Relaxed structures from a DFT study of an O vacancy near the interface of SiO2 on Si0.5Ge0.5(001) strained to Si

They can include metastable forms and reference structures, such as a clean host or a free molecule. Learned potentials proposed many of the starting structures, and made any amorphous part.

A reaction's end (Ge44H8O68Si89), relaxed in HSE06:
209
Lattice="10.8886 0 0 0 10.8886 0 0.5626 0.159 30.5215" pbc="T T T"
O 2.888 8.167 0.152
O 8.393 2.683 0.277
Si 4.435 4.16 0.647
Si 1.719 7.091 0.6
Si 3.959 9.327 0.64
Si 1.346 1.244 0.722
Si 7.305 1.551 0.781
Si 7.535 7.361 0.784
Si 9.173 9.118 0.761
Si 9.463 3.795 0.858
Si 2.832 5.409 1.879
Si 8.333 5.506 2.02
Ge 0.165 8.238 1.979
Ge 5.647 8.239 1.954
Si 2.827 10.876 2.021
Ge 5.742 2.805 2.07
Si 8.304 10.831 2.129
Ge 0.131 2.643 2.183
Ge 4.228 6.78 3.318
Ge 4.231 1.397 3.372
Si 1.56 4.098 3.4
Ge 9.734 6.805 3.445
Si 1.511 9.559 3.45
Si 7.039 4.173 3.491
Si 6.902 9.567 3.493
Ge 9.641 1.28 3.57
Si 2.906 2.782 4.799
Ge 5.572 5.45 4.845
Si 2.898 8.186 4.756
Si 8.325 8.209 4.803
Si 8.342 2.779 4.866
Ge 0.197 5.407 4.86
Ge 0.163 10.822 4.941
Ge 5.551 10.911 4.879
Ge 1.567 1.4 6.233
Si 4.206 4.103 6.248
Ge 1.591 6.827 6.226
Ge 6.992 6.842 6.231
Si 4.173 9.525 6.227
Ge 6.981 1.409 6.256
Si 9.683 4.082 6.265
Si 9.624 9.502 6.283
Si 8.319 5.424 7.621
Ge 0.166 8.184 7.642
Ge 5.594 8.232 7.641
Si 2.857 10.869 7.63
Ge 0.176 2.76 7.674
Ge 5.6 2.792 7.658
Si 2.885 5.437 7.661
Si 8.304 10.882 7.656
Ge 4.195 1.379 9.015
Ge 9.664 6.785 9.031
Si 1.525 9.546 9.044
Ge 9.648 1.37 9.075
Si 1.557 4.098 9.069
Si 7 4.116 9.058
Ge 4.22 6.833 9.072
Si 6.961 9.568 9.065
Si 2.9 2.757 10.45
Si 8.316 8.187 10.395
Si 8.314 2.781 10.473
Ge 5.623 5.438 10.473
Ge 11.039 5.405 10.463
Si 2.865 8.239 10.457
Ge 5.563 10.919 10.453
Ge 11.039 10.856 10.475
Ge 1.549 6.807 11.847
Si 9.61 9.498 11.816
Ge 1.576 1.363 11.857
Ge 6.927 1.43 11.879
Si 4.234 4.09 11.858
Si 9.656 4.096 11.892
Ge 7.029 6.832 11.872
Si 4.168 9.613 11.863
Ge 11.07 2.742 13.237
Si 2.923 5.432 13.236
Ge 10.971 8.144 13.218
Ge 5.601 8.28 13.169
Si 8.236 10.825 13.166
Si 8.343 5.438 13.319
Ge 5.569 2.821 13.373
Si 2.869 10.911 13.359
Ge 9.622 1.27 14.493
Si 1.59 4.088 14.611
Ge 4.282 6.885 14.581
Si 1.464 9.451 14.593
Si 6.915 9.567 14.651
Ge 4.179 1.45 14.846
Si 7.002 4.169 14.768
Ge 9.658 6.813 14.781
Si 8.382 2.671 15.948
Si 10.928 10.743 15.873
Si 2.821 8.133 15.976
Ge 11.172 5.395 16.073
Ge 5.777 5.757 16.127
Si 8.253 8.273 16.07
Si 3.016 3.085 16.214
Ge 5.62 10.902 16.164
O 1.074 0.867 16.633
Si 10.09 3.622 17.215
Si 3.987 9.603 17.345
Si 7.301 1.198 17.406
Si 4.054 4.821 17.363
Si 1.994 6.438 17.386
Si 9.423 9.781 17.363
Si 0.816 2.027 17.728
O 2.315 2.664 17.686
Ge 6.949 7.213 17.761
O 8.402 10.965 17.939
H 3.06 10.546 18.027
O 6.66 2.126 18.595
H 9.624 4.018 18.556
O 10.083 8.917 18.601
O 4.867 4.17 18.655
O 1.205 7.104 18.683
Si 5.34 8.568 18.887
O 0.365 1.318 19.105
Si 6.195 3.508 19.312
H 1.656 4.287 19.275
O 7.468 4.529 19.363
O 9.629 6.395 19.397
Si 10.715 7.619 19.36
H 1.106 4.644 19.626
Si 8.038 6.045 19.615
O 5.946 9.841 19.745
O 4.737 7.529 20.018
Si 10.929 1.227 20.676
O 5.772 3.149 20.814
O 11.1 8.102 20.854
O 9.332 1.127 20.998
O 7.82 6.326 21.215
Si 5.646 10.391 21.243
O 0.71 10.736 21.21
O 4.684 0.79 21.292
O 0.631 2.548 21.36
O 3.231 2.925 21.559
Si 4.577 7.65 21.632
Si 4.717 2.348 21.725
Si 10.957 9.383 21.826
O 7.053 10.833 21.878
O 3.073 7.19 21.999
O 4.903 9.188 22.044
Si 8.617 0.177 22.111
O 1.58 4.908 22.071
O 9.372 9.636 22.074
Si 1.787 3.287 22.196
O 5.593 6.694 22.433
Si 7.084 6.123 22.651
Si 2.381 6.04 22.899
O 7.034 4.566 23.11
O 5.268 2.541 23.234
O 0.804 9.107 23.226
O 8.808 0.85 23.559
O 1.62 2.744 23.701
O 3.557 5.235 23.657
O 7.781 6.962 23.851
O 1.441 6.708 24.019
Si 6.272 3.498 24.069
H 2.071 3.188 24.423
Si 0.715 8.079 24.46
O 10.08 7.737 24.787
O 7.298 2.55 24.871
Si 8.16 1.189 24.988
O 5.421 4.323 25.173
Si 4.01 5.095 25.189
Si 8.63 7.224 25.204
O 7.231 10.824 25.461
O 1.402 8.724 25.75
O 2.829 4.203 25.86
O 4.147 6.551 25.852
O 9.389 1.456 26.001
O 8.758 5.827 26.028
O 7.991 8.377 26.155
O 5.479 8.841 26.238
Si 6.924 9.565 26.439
H 2.905 10.638 26.426
O 0.823 2.695 26.691
Si 4.595 7.665 26.935
Si 2.193 9.466 26.944
Si 10.21 2.242 27.14
Si 2.097 3.569 27.153
O 9.409 3.618 27.48
Si 9.021 5.197 27.496
O 3.274 8.386 27.534
O 3.182 2.627 27.883
O 5.345 4.177 27.942
O 6.955 10.176 27.947
O 1.678 4.778 28.123
O 5.458 6.859 28.055
O 1.134 9.955 28.069
O 10.243 6.035 28.184
O 5.447 1.475 28.276
O 7.659 5.371 28.343
O 10.386 1.182 28.359
Si 4.636 2.843 28.547
Si 6.077 5.47 28.618
Si 6.206 0.243 29.017
Si 0.624 5.543 29.071
Si 11.06 10.774 29.077
O 9.956 9.761 29.706
O 1.44 6.732 29.801
O 5.133 10.236 29.838
H 7.805 7.277 29.877
O 7.287 0.92 29.999
O 4.483 3.153 30.128
O 10.927 4.498 30.139
O 5.811 5.397 30.221
H 2.521 2.301 30.27
O 0.992 0.362 30.377

A reaction's end (Ge44H8O68Si89), relaxed in HSE06:
209
Lattice="10.8886 0 0 0 10.8886 0 0.5626 0.159 30.5215" pbc="T T T"
O 2.876 8.168 0.166
O 8.38 2.684 0.283
Si 4.409 4.165 0.642
Si 1.708 7.091 0.612
Si 1.329 1.241 0.724
Si 3.941 9.331 0.657
Si 7.288 1.555 0.785
Si 7.516 7.365 0.79
Si 9.155 9.121 0.766
Si 9.45 3.796 0.865
Si 2.819 5.413 1.892
Si 8.317 5.509 2.022
Ge 0.148 8.24 1.982
Ge 5.633 8.243 1.967
Si 2.808 10.88 2.03
Ge 5.72 2.809 2.065
Si 8.287 10.834 2.135
Ge 0.118 2.643 2.19
Ge 4.214 6.783 3.331
Ge 4.216 1.401 3.377
Si 1.546 4.098 3.41
Ge 9.717 6.807 3.447
Si 7.021 4.174 3.49
Si 1.493 9.561 3.455
Si 6.888 9.57 3.505
Ge 9.626 1.282 3.577
Si 2.894 2.783 4.808
Si 2.882 8.193 4.764
Si 8.313 8.21 4.811
Ge 5.536 0.028 4.887
Si 8.324 2.784 4.87
Ge 0.179 5.411 4.864
Ge 5.562 5.45 4.852
Ge 0.15 10.824 4.948
Ge 1.554 1.401 6.242
Ge 1.57 6.835 6.23
Ge 6.98 6.842 6.24
Si 4.158 9.531 6.236
Ge 6.967 1.414 6.264
Si 4.198 4.103 6.256
Si 9.667 4.087 6.271
Si 9.615 9.501 6.289
Si 8.307 5.426 7.635
Ge 5.581 8.235 7.646
Si 2.847 10.875 7.645
Ge 0.161 2.763 7.678
Ge 5.591 2.796 7.676
Si 2.87 5.443 7.653
Ge 0.153 8.19 7.66
Si 8.295 10.883 7.655
Ge 4.185 1.382 9.036
Ge 9.648 6.79 9.049
Ge 9.635 1.369 9.077
Si 1.549 4.107 9.063
Si 6.993 4.118 9.079
Ge 4.2 6.833 9.067
Si 1.516 9.555 9.064
Si 6.955 9.572 9.063
Si 8.296 8.196 10.41
Si 2.888 2.779 10.456
Si 8.308 2.767 10.489
Ge 5.596 5.444 10.475
Ge 11.034 5.404 10.464
Si 2.862 8.24 10.464
Ge 5.569 10.92 10.461
Ge 11.03 10.874 10.492
Ge 1.543 6.807 11.847
Si 9.592 9.516 11.824
Ge 1.568 1.397 11.868
Ge 6.917 1.426 11.911
Si 4.228 4.094 11.879
Si 9.67 4.077 11.891
Ge 6.984 6.844 11.874
Si 4.186 9.603 11.864
Ge 10.96 8.152 13.2
Ge 5.587 8.286 13.234
Si 8.23 10.827 13.208
Ge 11.082 2.761 13.298
Si 2.921 5.448 13.252
Si 8.297 5.401 13.252
Si 2.904 10.944 13.316
Ge 5.55 2.817 13.406
Ge 9.602 1.291 14.54
Si 1.483 9.511 14.5
Ge 4.239 6.895 14.643
Si 1.621 4.13 14.669
Ge 9.581 6.789 14.666
Si 6.914 9.58 14.722
Si 6.997 4.177 14.773
Ge 4.168 1.433 14.891
Si 10.97 10.74 15.832
Si 2.781 8.251 15.944
Si 8.332 2.666 16.015
Ge 11.046 5.427 15.989
Ge 5.766 5.757 16.138
Si 8.255 8.19 16.056
Si 3.016 3.063 16.29
Ge 5.64 10.936 16.268
O 1.082 0.869 16.634
Si 10.077 3.644 17.195
Si 1.689 6.668 17.253
Si 9.527 9.644 17.284
Si 4.003 9.592 17.394
Si 7.44 1.102 17.541
Si 4.554 4.329 17.471
H 2.778 5.695 17.49
Si 0.768 2.026 17.72
O 2.244 2.708 17.738
Ge 6.989 7.13 17.796
O 8.515 10.803 17.825
O 5.786 3.366 17.993
H 3.105 10.514 18.144
H 9.725 4.093 18.55
O 10.095 8.889 18.619
H 3.975 4.854 18.729
O 1.165 7.139 18.728
Si 5.388 8.519 18.896
O 7.319 1.764 19.047
O 11.157 1.285 19.064
Si 6.654 3.209 19.34
Si 10.709 7.643 19.448
O 7.728 4.409 19.542
O 9.656 6.407 19.529
Si 8.088 5.992 19.694
O 6 9.814 19.724
O 4.784 7.516 20.054
O 5.712 3.205 20.635
Si 10.913 1.28 20.654
O 11.128 8.168 20.914
O 9.342 1.209 21.064
O 4.705 0.825 21.163
O 0.654 2.647 21.202
O 7.758 6.372 21.248
Si 5.67 10.423 21.192
O 0.716 10.816 21.236
O 3.238 2.97 21.479
Si 4.72 2.382 21.604
Si 4.582 7.703 21.655
O 1.608 4.994 21.922
Si 10.966 9.464 21.861
O 7.051 10.888 21.866
O 3.065 7.287 22.007
O 4.91 9.251 22.022
Si 8.611 0.227 22.13
Si 1.788 3.374 22.075
O 9.373 9.691 22.072
O 5.56 6.754 22.513
Si 7.047 6.161 22.69
Si 2.345 6.105 22.836
O 5.29 2.56 23.107
O 7.004 4.595 23.116
O 0.789 9.201 23.276
O 8.78 0.862 23.595
O 1.558 2.847 23.578
O 3.484 5.275 23.627
O 1.355 6.737 23.935
O 7.763 6.98 23.887
Si 6.226 3.501 24.03
H 1.99 3.272 24.323
Si 0.687 8.11 24.456
O 10.052 7.794 24.8
O 7.227 2.551 24.86
Si 8.105 1.203 25.008
O 5.329 4.292 25.12
Si 3.944 5.108 25.153
Si 8.618 7.25 25.232
O 7.182 10.833 25.476
O 2.755 4.226 25.823
O 4.117 6.549 25.843
O 1.408 8.68 25.763
O 9.32 1.483 26.034
O 8.767 5.85 26.047
O 7.968 8.392 26.188
O 5.451 8.837 26.235
H 2.881 10.625 26.427
Si 6.888 9.57 26.453
O 0.789 2.689 26.678
Si 4.57 7.658 26.931
Si 2.175 9.452 26.953
Si 2.061 3.575 27.128
Si 10.18 2.252 27.154
O 9.404 3.638 27.505
Si 9.014 5.216 27.515
O 3.26 8.38 27.551
O 3.167 2.646 27.844
O 5.343 4.176 27.93
O 5.439 6.854 28.045
O 6.916 10.178 27.96
O 1.646 4.774 28.113
O 1.108 9.949 28.067
O 10.227 6.055 28.216
O 5.415 1.48 28.284
O 7.644 5.385 28.35
O 10.371 1.185 28.365
Si 4.61 2.855 28.534
Si 6.061 5.471 28.615
Si 6.177 0.253 29.029
Si 0.614 5.544 29.082
Si 11.042 10.773 29.079
O 9.935 9.765 29.711
O 1.444 6.723 29.808
H 7.779 7.288 29.883
O 5.109 10.249 29.858
O 7.267 0.931 30
O 4.44 3.175 30.112
O 10.922 4.495 30.15
O 5.789 5.401 30.217
H 2.502 2.295 30.267
O 0.979 0.356 30.378
